Relaxed surfaces of HoGa2 (Imma)

Miller indices refer to the conventional cell with roughly a = 4.2 Å, b = 7.0 Å, c = 8.1 Å. A slab's termination, or an adsorbate's site, needn't be the most stable one. Unless it was free, the lattice is the bulk crystal's, which may come from another functional.

A (103) slab (20 Ga and 10 Ho atoms), relaxed in r2SCAN:
30
Lattice="6.9306 0 0 -3.4653 7.4873 0 0 0 25.2558" pbc="T T F"
Ho 5.198 2.188 7.956
Ga 0.395 6.971 8.009
Ga 3.07 6.971 8.009
Ga 0.389 4.38 8.085
Ga 3.077 4.38 8.085
Ho 1.733 1.784 8.456
Ho -1.733 5.854 9.821
Ga 3.759 0.623 10.388
Ga 6.637 0.623 10.388
Ga -0.3 3.186 10.375
Ga 3.765 3.186 10.375
Ho 1.733 5.47 10.721
Ho 1.733 1.948 12.335
Ga -3.123 6.758 12.56
Ga -0.342 6.758 12.56
Ga -0.342 4.252 12.696
Ga 3.807 4.252 12.696
Ho 5.198 1.575 12.921
Ho 1.733 5.54 14.535
Ga 0.3 0.337 14.88
Ga 3.166 0.337 14.88
Ga 0.294 2.9 14.867
Ga 3.172 2.9 14.867
Ho -1.733 5.156 15.435
Ho 5.198 1.739 16.8
Ga 0.395 4.039 17.247
Ga 3.07 4.039 17.247
Ga 0.389 6.631 17.171
Ga 3.077 6.631 17.171
Ho 1.733 1.335 17.3

A (112) slab (20 Ga and 10 Ho atoms), relaxed in r2SCAN:
30
Lattice="5.7357 0 0 -2.6543 7.6533 0 0 0 27.5508" pbc="T T F"
Ga 4.809 2.315 7.782
Ga 0.766 4.219 8.039
Ho 0.891 7.317 8.112
Ga 0.668 0.355 8.585
Ho 3.659 5.029 8.74
Ga 2.346 2.311 8.971
Ga 0.537 5.34 10.371
Ga 2.388 7.094 10.724
Ho -0.588 2.549 10.77
Ga 2.258 3.391 11.363
Ho 2.148 0.35 11.473
Ga -1.719 5.182 11.814
Ga 4.769 0.501 13.038
Ga 0.819 2.271 13.435
Ho 0.93 5.337 13.415
Ho 3.668 3.15 14.136
Ga -1.956 6.217 14.115
Ga 2.484 0.333 14.513
Ga 0.582 3.306 15.737
Ho 5.105 0.484 16.077
Ga 2.341 5.097 16.188
Ga 2.211 1.394 16.827
Ho -0.549 5.938 16.781
Ga 4.062 3.148 17.18
Ga 2.252 6.177 18.58
Ho 0.939 3.459 18.81
Ga 0.849 0.479 18.965
Ho 3.708 1.171 19.439
Ga 3.833 4.269 19.512
Ga -0.21 6.173 19.769

A (011) slab (12 Ga and 6 Ho atoms), relaxed in r2SCAN:
18
Lattice="4.1934 0 0 2.0967 5.3388 0 0 0 30.0053" pbc="T T F"
Ga 2.097 2.722 7.888
Ho 4.193 0.748 8.604
Ga 4.193 3.883 8.57
Ga 2.097 0 10.823
Ho 2.097 3.114 10.817
Ga 4.193 1.034 11.778
Ga 4.193 3.472 12.961
Ga 2.097 4.548 13.897
Ho 2.097 1.466 13.976
Ho 4.193 3.872 16.03
Ga 4.193 0.791 16.108
Ga 2.097 1.866 17.044
Ga 2.097 4.304 18.227
Ga 2.097 0 19.182
Ho 4.193 2.224 19.189
Ga 2.097 1.456 21.435
Ho 2.097 4.591 21.401
Ga 4.193 2.617 22.118

A (001) slab (16 Ga and 8 Ho atoms), relaxed in r2SCAN:
24
Lattice="4.1934 0 0 0 6.9306 0 0 0 30.6123" pbc="T T F"
Ho 0 5.198 7.896
Ga 2.097 0.418 8.466
Ga 2.097 3.047 8.466
Ga 0 0.384 10.011
Ga 0 3.081 10.011
Ho 2.097 5.198 10.769
Ho 2.097 1.733 11.706
Ga 0 3.817 12.578
Ga 0 6.579 12.578
Ga 2.097 3.793 14.006
Ga 2.097 6.603 14.006
Ho 0 1.733 14.894
Ho 0 5.198 15.719
Ga 2.097 0.328 16.606
Ga 2.097 3.137 16.606
Ga 0 0.352 18.034
Ga 0 3.113 18.034
Ho 2.097 5.198 18.906
Ho 2.097 1.733 19.843
Ga 0 3.85 20.602
Ga 0 6.546 20.602
Ga 2.097 3.884 22.147
Ga 2.097 6.512 22.147
Ho 0 1.733 22.717
